Relaxed structures: C2/m In2Si2O7(110) on I-4 InPS4(100)

4 cells of In2Si2O7(110) on 2 of InPS4(100), with [1-14] along [011]; the film is strained by +4.5% and −3.6% in the plane and −0.2% along its normal. The learned potential PET-MAD placed the film on the substrate, for up to three pairs of terminations. DFT then relaxed up to 6 Å on each side of the interface, with the rest of the substrate held and the rest of the film rigid, and the same atoms of each slab alone.

The interface (46 In, 112 O, 14 P, 56 S and 32 Si atoms), relaxed in r2SCAN+rVV10:
260
Lattice="5.6373 9.0581 0 -5.6373 9.0581 0 0 0 56" pbc="T T F"
S -1.844 7.943 7.606
S 3.794 7.943 7.606
S 1.341 5.667 7.76
S 1.341 14.725 7.76
P -3.051 6.724 8.763
P 2.586 6.724 8.763
In -0.456 8.206 9.608
In -0.456 17.264 9.608
S -1.564 5.721 9.919
S -1.564 14.779 9.919
S -3.822 7.907 10.318
S 1.815 7.907 10.318
S 1.068 3.353 10.421
S 1.068 12.412 10.421
S -1.405 10.263 10.68
S 4.233 10.263 10.68
P -0.011 2.244 11.761
In -2.82 4.534 11.764
In 2.818 4.534 11.764
P -0.01 11.303 11.761
S -4.306 10.203 12.836
S 1.331 10.203 12.836
S -1.091 3.345 13.117
S -1.091 12.403 13.117
S -1.728 7.874 13.238
S 3.909 7.874 13.238
S 1.47 5.713 13.496
S 1.47 14.771 13.496
In 0 0 14.587
P -2.819 6.794 14.587
P 2.819 6.794 14.587
In 0 9.058 14.587
S -1.47 5.713 15.677
S -1.47 14.771 15.677
S -3.909 7.874 15.935
S 1.728 7.874 15.935
S 1.091 3.345 16.057
S 1.091 12.403 16.057
S -1.349 10.242 16.315
S 4.289 10.242 16.315
P 0 2.264 17.405
In -2.819 4.529 17.405
In 2.819 4.529 17.405
P 0 11.323 17.405
S -4.289 10.242 18.496
S 1.349 10.242 18.496
S -1.091 3.345 18.754
S -1.091 12.403 18.754
S -1.728 7.874 18.875
S 3.909 7.874 18.875
S 1.47 5.713 19.133
S 1.47 14.771 19.133
In 0 0 20.224
P -2.819 6.794 20.224
P 2.819 6.794 20.224
In 0 9.058 20.224
S -1.47 5.713 21.315
S -1.47 14.771 21.315
S -3.936 7.862 21.578
S 1.745 7.893 21.583
S 1.101 3.425 21.756
S 1.134 12.358 21.806
S -1.315 10.272 21.953
S 4.341 10.286 22
In -2.675 13.461 23.046
P 0.003 2.351 23.125
In -2.844 4.609 23.1
P 0.078 11.205 23.147
S -1.647 7.723 23.997
S 1.331 10.076 24.282
S -1.112 3.447 24.443
S -4.326 10.465 24.367
S 4.506 7.768 24.467
S -1.022 12.314 24.489
S 1.944 5.663 25.022
S 1.644 14.657 25.093
In 0.398 7.857 25.387
P -2.535 6.904 25.649
P 3.424 6.859 25.919
In 0.022 0.149 26.164
S -3.222 8.595 26.664
S -1.049 6.261 26.872
S 2.326 8.214 26.962
S -0.931 14.944 27.177
O 4.944 9.096 28.056
O 1.777 12.733 28.622
O 0.865 6.152 28.725
O -0.168 2.417 28.842
O -2.605 10.325 28.793
O -3.616 6.386 28.91
O 0.626 8.979 28.961
O -2.962 13.013 29.129
In -3.314 8.403 29.24
In 0.052 4.348 29.296
In 3.415 5.871 29.285
In 0.995 10.982 29.277
Si -0.534 0.954 29.397
Si 0.822 7.523 29.644
Si 2.19 13.993 29.581
Si -2.362 11.602 29.713
O -1.916 4.709 30.183
O -0.774 11.681 30.197
O -5.011 9.249 30.303
O 2.3 7.324 30.361
O 3.777 9.958 30.376
O -0.302 7.274 30.784
O 1.272 13.93 30.94
O -1.115 15.212 31.084
O -2.579 8.511 31.207
O 1.598 10.934 31.249
O -3.078 11.478 31.168
O 0.385 4.063 31.312
Si 3 10.297 31.794
Si -1.247 7.939 31.94
Si 0.212 14.69 31.905
Si 1.624 3.374 32.095
In -1.561 4.549 32.292
In -4.376 9.117 32.329
In -0.206 11.379 32.325
In 2.725 6.861 32.359
O 3.862 11.434 32.599
O 0.963 15.953 32.644
O 2.474 4.643 32.682
O 2.65 8.982 32.726
O -0.412 9.156 32.656
O -1.637 6.646 32.876
O -0.241 13.454 32.9
O 1.181 2.131 33.065
O -0.123 4.343 33.89
O 4.105 6.607 33.89
O 1.085 6.86 33.886
O -2.942 8.872 33.89
O 5.313 9.124 33.886
O 1.286 11.136 33.89
O -1.733 11.389 33.886
O 2.495 13.653 33.886
In -0.422 2.192 34.328
In -3.241 6.721 34.328
In 0.987 8.986 34.328
In -1.831 13.514 34.328
Si 0.676 5.499 34.722
Si -2.143 10.028 34.722
Si 2.085 12.293 34.722
Si -0.733 16.822 34.722
O 1.984 4.885 35.48
O -0.835 9.414 35.48
O 3.393 11.679 35.48
O 0.574 16.208 35.48
O -0.325 5.914 35.912
O 3.903 8.178 35.912
O -3.144 10.443 35.912
O 1.084 12.707 35.912
O 0.183 2.418 36.338
O -2.636 6.947 36.338
O 1.592 9.212 36.338
O -1.226 13.741 36.338
Si -1.33 6.329 37.098
Si 2.898 8.594 37.098
Si -4.149 10.858 37.098
Si 0.079 13.123 37.098
In -1.64 2.841 37.492
In 2.588 5.106 37.492
In -4.459 7.37 37.492
In -0.231 9.635 37.492
O -1.74 4.969 37.934
O 2.488 7.233 37.934
O -0.529 7.485 37.929
O -4.559 9.498 37.934
O 3.699 9.75 37.929
O -0.331 11.762 37.934
O -3.348 12.014 37.929
O 0.88 14.279 37.929
O -0.183 2.631 39.058
O 1.026 5.149 39.054
O -3.002 7.161 39.058
O 1.226 9.425 39.058
O -1.793 9.678 39.054
O 2.435 11.943 39.054
O -1.592 13.954 39.058
O -0.384 16.471 39.054
In 0.928 7.274 39.496
In 5.156 9.539 39.496
In -1.891 11.803 39.496
In 2.337 14.068 39.496
Si 0.616 3.788 39.891
Si -2.203 8.317 39.891
Si 2.025 10.582 39.891
Si -0.793 15.111 39.891
O 1.924 3.174 40.648
O -0.895 7.703 40.648
O 3.333 9.968 40.648
O 0.515 14.497 40.648
O -0.385 4.203 41.08
O 3.843 6.467 41.08
O -3.204 8.732 41.08
O 1.024 10.996 41.08
O 0.123 0.707 41.507
O -2.695 5.236 41.507
O 1.533 7.501 41.507
O -1.286 12.03 41.507
Si -1.39 4.618 42.266
Si 2.838 6.883 42.266
Si -4.208 9.147 42.266
Si 0.02 11.412 42.266
In -0.291 7.924 42.66
In 3.937 10.188 42.66
In -3.109 12.453 42.66
In 1.119 14.717 42.66
O -1.8 3.258 43.103
O 2.428 5.522 43.103
O -0.589 5.774 43.098
O -4.619 7.787 43.103
O 3.639 8.039 43.098
O -0.391 10.051 43.103
O -3.408 10.303 43.098
O 0.82 12.568 43.098
O 0.948 3.444 44.13
O -1.87 7.973 44.13
O 2.358 10.237 44.13
O -0.461 14.767 44.13
O -0.32 0.959 44.318
O -3.139 5.488 44.318
O 1.089 7.753 44.318
O -1.73 12.282 44.318
In 0.874 5.549 44.66
In -1.944 10.078 44.66
In 2.284 12.343 44.66
In -0.535 16.872 44.66
Si 0.542 2.141 45.046
Si -2.277 6.67 45.046
Si 1.951 8.934 45.046
Si -0.867 13.464 45.046
O -0.969 5.991 45.743
O 3.259 8.256 45.743
O -3.788 10.52 45.743
O 0.44 12.785 45.743
O -0.295 2.793 46.265
O -3.114 7.322 46.265
O 1.114 9.586 46.265
O -1.705 14.115 46.265
O 1.422 5.497 46.733
O -1.397 10.026 46.733
O 2.831 12.29 46.733
O 0.013 16.82 46.733
Si -1.376 2.855 47.482
Si 2.852 5.119 47.482
Si -4.195 7.384 47.482
Si 0.033 9.648 47.482
In -0.352 6.094 47.726
In 3.876 8.359 47.726
In -3.171 10.623 47.726
In 1.057 12.888 47.726
O -0.076 8.149 48.154
O 4.152 10.413 48.154
O -2.895 12.678 48.154
O 1.333 14.942 48.154
O -0.991 4.179 48.381
O 3.237 6.443 48.381
O -3.81 8.708 48.381
O 0.418 10.972 48.381

The strained slab of C2/m In2Si2O7(110) alone (32 In, 112 O and 32 Si atoms), relaxed in r2SCAN+rVV10:
176
Lattice="5.6373 9.0581 0 -5.6373 9.0581 0 0 0 33.6" pbc="T T F"
O 0.289 5.931 6.924
O 4.517 8.196 6.925
O -2.53 10.46 6.924
O 1.698 12.725 6.925
O -0.632 1.969 7.157
O -3.451 6.498 7.157
O 0.777 8.762 7.157
O -2.042 13.291 7.157
In -0.344 4.022 7.566
In 3.884 6.286 7.566
In -3.163 8.551 7.566
In 1.065 10.815 7.566
Si 0.678 7.258 7.819
Si 4.906 9.522 7.819
Si -2.141 11.787 7.819
Si 2.087 14.051 7.819
O -2.113 4.623 8.561
O 2.115 6.888 8.561
O -4.931 9.152 8.561
O -0.703 11.417 8.561
O -0.386 7.306 9.052
O 3.842 9.571 9.052
O -3.204 11.835 9.051
O 1.023 14.1 9.052
O 0.272 4.113 9.546
O -2.546 8.642 9.546
O 1.682 10.907 9.546
O -1.137 15.436 9.546
Si 1.581 3.44 10.25
Si -1.238 7.969 10.25
Si 2.99 10.233 10.25
Si 0.171 14.762 10.25
In -1.573 4.566 10.63
In 2.655 6.83 10.63
In -4.392 9.095 10.63
In -0.164 11.36 10.63
O 2.434 4.629 10.979
O -0.385 9.158 10.979
O 3.843 11.423 10.979
O 1.024 15.952 10.979
O 1.171 2.138 11.171
O -1.648 6.667 11.171
O 2.581 8.932 11.171
O -0.238 13.461 11.171
O -0.115 4.337 12.195
O 1.094 6.854 12.191
O -2.933 8.866 12.195
O 5.322 9.119 12.191
O 1.295 11.13 12.195
O -1.725 11.383 12.191
O 2.503 13.648 12.191
O -1.524 15.659 12.195
In -0.413 2.186 12.633
In -3.232 6.715 12.633
In 0.996 8.98 12.633
In -1.823 13.509 12.633
Si 0.684 5.494 13.028
Si -2.134 10.023 13.028
Si 2.094 12.287 13.028
Si -0.725 16.816 13.028
O 1.992 4.879 13.786
O -0.826 9.408 13.786
O 3.402 11.673 13.786
O 0.583 16.202 13.786
O -0.317 5.908 14.217
O 3.912 8.172 14.217
O -3.135 10.437 14.217
O 1.093 12.701 14.217
O 0.192 2.412 14.644
O -2.627 6.941 14.644
O 1.601 9.206 14.644
O -1.218 13.735 14.644
Si -1.321 6.324 15.403
Si 2.907 8.588 15.403
Si -4.14 10.853 15.403
Si 0.088 13.117 15.403
In -1.632 2.836 15.797
In 2.596 5.1 15.797
In -4.45 7.365 15.797
In -0.222 9.629 15.797
O -1.732 4.963 16.24
O 2.497 7.227 16.24
O -0.521 7.48 16.235
O -4.55 9.492 16.24
O 3.708 9.744 16.235
O -0.322 11.757 16.24
O -3.339 12.009 16.235
O 0.889 14.273 16.235
O -0.174 2.626 17.363
O 1.034 5.143 17.359
O -2.993 7.155 17.363
O 1.235 9.419 17.363
O -1.784 9.672 17.359
O 2.444 11.937 17.359
O -1.584 13.948 17.363
O -0.375 16.466 17.359
In 0.936 7.269 17.801
In 5.164 9.533 17.801
In -1.882 11.798 17.801
In 2.346 14.062 17.801
Si 0.625 3.783 18.196
Si -2.194 8.312 18.196
Si 2.034 10.576 18.196
Si -0.785 15.105 18.196
O 1.933 3.168 18.954
O -0.886 7.697 18.954
O 3.342 9.962 18.954
O 0.523 14.491 18.954
O -0.376 4.197 19.386
O 3.852 6.461 19.386
O -3.195 8.726 19.386
O 1.033 10.991 19.386
O 0.132 0.701 19.812
O -2.687 5.23 19.812
O 1.541 7.495 19.812
O -1.277 12.024 19.812
Si -1.381 4.613 20.571
Si 2.847 6.877 20.571
Si -4.2 9.142 20.571
Si 0.028 11.406 20.571
In -0.282 7.918 20.965
In 3.946 10.183 20.965
In -3.101 12.447 20.965
In 1.127 14.712 20.965
O -1.791 3.252 21.408
O 2.437 5.516 21.408
O -0.58 5.769 21.403
O -4.61 7.781 21.408
O 3.648 8.033 21.403
O -0.382 10.046 21.408
O -3.399 10.298 21.403
O 0.829 12.562 21.403
O 0.957 3.438 22.436
O -1.862 7.967 22.436
O 2.366 10.232 22.436
O -0.452 14.761 22.436
O -0.312 0.954 22.623
O -3.13 5.483 22.623
O 1.098 7.747 22.623
O -1.721 12.276 22.623
In 0.883 5.543 22.965
In -1.936 10.072 22.965
In 2.292 12.337 22.965
In -0.526 16.866 22.965
Si 0.551 2.135 23.352
Si -2.268 6.664 23.352
Si 1.96 8.929 23.352
Si -0.859 13.458 23.352
O -0.96 5.985 24.048
O 3.268 8.25 24.048
O -3.779 10.514 24.048
O 0.449 12.779 24.048
O -0.287 2.787 24.57
O -3.105 7.316 24.57
O 1.123 9.581 24.57
O -1.696 14.11 24.57
O 1.431 5.491 25.038
O -1.388 10.02 25.038
O 2.84 12.285 25.038
O 0.021 16.814 25.038
Si -1.368 2.849 25.788
Si 2.861 5.113 25.788
Si -4.186 7.378 25.788
Si 0.042 9.642 25.788
In -0.343 6.088 26.031
In 3.885 8.353 26.031
In -3.162 10.617 26.031
In 1.066 12.882 26.031
O -0.068 8.143 26.459
O 4.16 10.408 26.459
O -2.886 12.672 26.459
O 1.342 14.937 26.459
O -0.982 4.173 26.687
O 3.245 6.437 26.687
O -3.801 8.702 26.687
O 0.427 10.966 26.687
